Relaxed structures: Im-3m Mo(110) on Fm-3m TiC(100)

4 cells of Mo(110) on 3 of TiC(100), with [001] along [011]; the film is strained by +3.0% and −2.9% in the plane and +0.0% along its normal. The learned potential PET-MAD placed the film on the substrate, for up to three pairs of terminations. DFT then relaxed up to 6 Å on each side of the interface, with the rest of the substrate held and the rest of the film rigid, and the same atoms of each slab alone.

The interface (C18Mo24Ti18), relaxed in r2SCAN+rVV10:
60
Lattice="3.0589 0 0 0 9.1767 0 0 0 38.4" pbc="T T F"
C 3.058 0 7.21
C 3.058 3.059 7.21
C 3.058 6.118 7.21
Ti 1.528 1.53 7.31
Ti 1.528 4.589 7.31
Ti 1.528 7.648 7.31
Ti 3.058 0.002 9.399
C 1.528 1.529 9.383
Ti 3.058 3.061 9.399
C 1.528 4.588 9.383
Ti 3.058 6.12 9.399
C 1.528 7.647 9.383
C 3.059 -0.001 11.536
Ti 1.528 1.532 11.544
C 3.059 3.058 11.536
Ti 1.528 4.591 11.544
C 3.059 6.117 11.536
Ti 1.528 7.65 11.544
C 1.529 1.542 13.727
Ti 3.058 3.06 13.676
C 1.529 4.578 13.727
Ti 3.058 6.126 13.685
C 1.529 7.648 13.691
Ti 3.058 9.17 13.685
C 3.058 0.024 15.847
Ti 1.529 1.534 15.8
Ti 1.529 4.585 15.8
C 3.058 6.095 15.847
Ti 1.529 7.648 15.814
C 3.058 3.06 15.962
Ti 3.058 6.192 17.9
Ti 3.058 9.104 17.9
C 1.529 7.648 17.992
Ti 3.058 3.06 18.066
C 1.528 1.519 18.623
C 1.528 4.6 18.623
Mo 1.528 7.648 20.127
Mo 3.058 0.848 20.273
Mo 1.528 3.06 20.345
Mo 3.058 5.271 20.273
Mo 3.058 7.648 22.437
Mo 1.528 0.741 22.508
Mo 3.058 3.06 22.516
Mo 1.527 5.379 22.508
Mo 3.057 0.757 24.686
Mo 1.528 3.06 24.712
Mo 3.057 5.362 24.686
Mo 1.528 7.648 24.682
Mo 1.528 0.766 26.906
Mo 3.057 3.06 26.906
Mo 1.528 5.354 26.906
Mo 3.057 7.649 26.906
Mo 0.002 0.766 29.14
Mo 1.531 3.06 29.14
Mo 0.002 5.354 29.14
Mo 1.531 7.648 29.14
Mo 1.532 0.765 31.243
Mo 0.003 3.059 31.243
Mo 1.532 5.353 31.243
Mo 0.003 7.647 31.243

The strained slab of Im-3m Mo(110) alone (Mo24), relaxed in r2SCAN+rVV10:
24
Lattice="3.0589 0 0 0 9.1767 0 0 0 24" pbc="T T F"
Mo 3.052 0.767 6.562
Mo 1.523 3.061 6.562
Mo 3.052 5.355 6.562
Mo 1.523 7.649 6.562
Mo 1.523 0.767 8.66
Mo 3.052 3.061 8.66
Mo 1.523 5.355 8.66
Mo 3.052 7.65 8.66
Mo 3.052 0.767 10.886
Mo 1.522 3.061 10.886
Mo 3.052 5.355 10.886
Mo 1.522 7.649 10.886
Mo 1.522 0.767 13.1
Mo 3.052 3.061 13.1
Mo 1.522 5.355 13.1
Mo 3.052 7.65 13.1
Mo 3.055 0.767 15.334
Mo 1.526 3.061 15.334
Mo 3.055 5.355 15.334
Mo 1.526 7.649 15.334
Mo 1.526 0.766 17.437
Mo 3.056 3.06 17.437
Mo 1.526 5.354 17.437
Mo 3.056 7.648 17.437
